Relaxed structures from a DFT study of interstitial H next to interstitial N in GaN (P63mc)

They can include metastable forms, forms that only their symmetry keeps from distorting, and reference structures, such as a clean host or a free molecule. Many lattices were held, and may come from another functional. Learned potentials proposed many of the starting structures, and made any amorphous part.

A supercell with the defect (78 Ga, 1 H and 79 N atoms, charge +1, net moment 1 μB), relaxed in HSE06:
158
Lattice="11.1438 -2.7574 5.1846 -1.592 -8.2721 10.3692 6.3679 -5.5148 -10.3692" pbc="T T T"
N 7.516 -6.113 -8.074
Ga 6.16 -7.406 -7.681
N 6.328 -7.365 -5.765
N 9.553 -7.355 -5.847
N 12.742 -7.355 -5.823
N 4.779 -4.595 -5.822
Ga 6.361 -9.205 -5.156
Ga 4.745 -6.424 -5.153
Ga 7.944 -6.42 -5.21
Ga 11.153 -6.428 -5.176
N 7.959 -6.433 -3.252
N 3.189 -3.707 -3.261
N 6.367 -9.199 -3.215
N 9.542 -9.19 -3.23
N 12.7 -9.188 -3.237
N 15.834 -9.175 -3.23
N 4.771 -6.437 -3.214
N 11.131 -6.43 -3.233
N 6.358 -3.67 -3.202
Ga 4.771 -10.106 -2.587
Ga 7.958 -10.111 -2.586
Ga 11.126 -10.113 -2.59
Ga 14.266 -10.109 -2.588
Ga 6.371 -7.355 -2.598
Ga 9.542 -7.351 -2.597
Ga 12.718 -7.353 -2.599
Ga 15.886 -7.333 -2.589
Ga 4.776 -4.605 -2.583
Ga 7.961 -4.598 -2.598
N 3.28 -1.893 -0.751
N 6.366 -12.871 -0.667
N 4.773 -10.11 -0.636
N 7.958 -10.12 -0.631
N 11.136 -10.118 -0.637
N 14.314 -10.109 -0.635
N 3.182 -7.351 -0.637
N 6.378 -7.362 -0.644
N 9.551 -7.361 -0.645
N 12.729 -7.361 -0.649
N 4.797 -4.615 -0.637
N 7.971 -4.607 -0.644
N 11.151 -4.601 -0.63
Ga 1.646 -0.984 -0.366
Ga 7.954 -11.95 -0.01
Ga 11.143 -11.953 0.002
Ga 4.773 -11.945 0
Ga 14.325 -11.946 0.002
Ga 6.367 -9.193 -0.002
Ga 9.551 -9.195 -0.002
Ga 12.723 -9.195 0.003
Ga 4.787 -6.451 -0.008
Ga 7.965 -6.441 -0.003
Ga 11.142 -6.444 -0.011
Ga 14.319 -6.443 -0.022
Ga 3.209 -3.702 -0.026
Ga 6.386 -3.689 -0.007
H 7.59 -13.962 1.44
N 2.187 -0.986 1.549
N 9.654 -14.723 1.942
N 3.146 -9.15 1.948
N 4.795 -6.47 1.946
N 11.145 -6.45 1.942
N 3.23 -3.767 1.935
N 9.556 -3.675 1.944
N 7.928 -11.98 1.97
N 11.138 -11.954 1.957
N 14.327 -11.946 1.955
N 4.691 -11.84 1.952
N 6.373 -9.198 1.955
N 9.555 -9.2 1.953
N 12.731 -9.196 1.955
N 1.579 -6.415 1.952
N 7.971 -6.442 1.952
N 6.388 -3.69 1.952
Ga 11.127 -4.616 2.544
Ga 9.566 -12.878 2.613
Ga 12.741 -12.867 2.593
Ga 7.972 -10.1 2.595
Ga 11.146 -10.115 2.595
Ga 14.322 -10.112 2.598
Ga 4.731 -10.024 2.591
Ga 6.387 -7.364 2.594
Ga 9.557 -7.361 2.593
Ga 12.738 -7.359 2.584
Ga 3.171 -7.326 2.585
Ga 4.826 -4.66 2.589
Ga 1.591 -4.59 2.599
Ga 7.976 -4.608 2.59
Ga 3.461 -2.03 2.634
Ga 6.453 -1.853 2.594
Ga 6.252 -12.556 2.762
N 12.733 -12.868 4.546
N 1.596 -10.108 4.549
N 4.776 -10.092 4.544
N 7.968 -10.105 4.547
N 11.146 -10.11 4.547
N 6.375 -7.35 4.547
N 9.559 -7.35 4.548
N 3.187 -7.335 4.536
N 12.741 -7.348 4.543
N 1.588 -4.585 4.547
N 4.778 -4.597 4.541
N 7.965 -4.597 4.543
N 11.133 -4.608 4.521
N 14.333 -15.627 4.551
N 9.548 -12.866 4.556
N 6.357 -12.801 4.648
Ga 12.738 -14.702 5.189
Ga 4.737 -11.912 5.237
Ga 7.982 -11.925 5.229
Ga 11.148 -11.945 5.189
Ga 14.321 -11.944 5.181
Ga 3.189 -9.169 5.167
Ga 6.374 -9.185 5.187
Ga 9.559 -9.186 5.185
Ga 12.737 -9.189 5.183
Ga 1.598 -6.427 5.177
Ga 4.782 -6.435 5.187
Ga 7.964 -6.432 5.186
Ga 11.149 -6.438 5.182
Ga 3.182 -3.689 5.196
Ga 6.37 -3.68 5.182
Ga 9.546 -3.672 5.186
N 12.71 -14.693 7.14
N 11.135 -11.941 7.141
N 3.215 -9.179 7.112
N 6.38 -9.189 7.137
N 9.556 -9.186 7.138
N 1.605 -6.428 7.13
N 4.777 -6.434 7.141
N 7.958 -6.43 7.141
N 11.147 -6.41 7.142
N 7.968 -11.941 7.165
Ga 1.649 -10.142 7.685
Ga 0.008 -7.329 7.736
Ga 9.554 -12.867 7.787
Ga 12.722 -12.856 7.777
Ga 4.795 -10.104 7.778
Ga 7.967 -10.103 7.784
Ga 11.143 -10.107 7.778
Ga 3.188 -7.353 7.773
Ga 6.367 -7.354 7.778
Ga 9.542 -7.36 7.778
N 4.816 -10.121 9.727
N 7.973 -10.111 9.731
N 11.15 -10.108 9.734
N 3.179 -7.363 9.737
N 6.367 -7.354 9.733
N 9.55 -7.35 9.73
Ga 3.235 -9.211 10.337
Ga 7.962 -11.949 10.358
Ga 11.147 -11.947 10.366
Ga 6.393 -9.189 10.37
Ga 9.556 -9.188 10.364
N 11.157 -11.956 12.337
N 6.414 -9.188 12.323
N 9.561 -9.184 12.315
Ga 7.987 -10.113 12.963
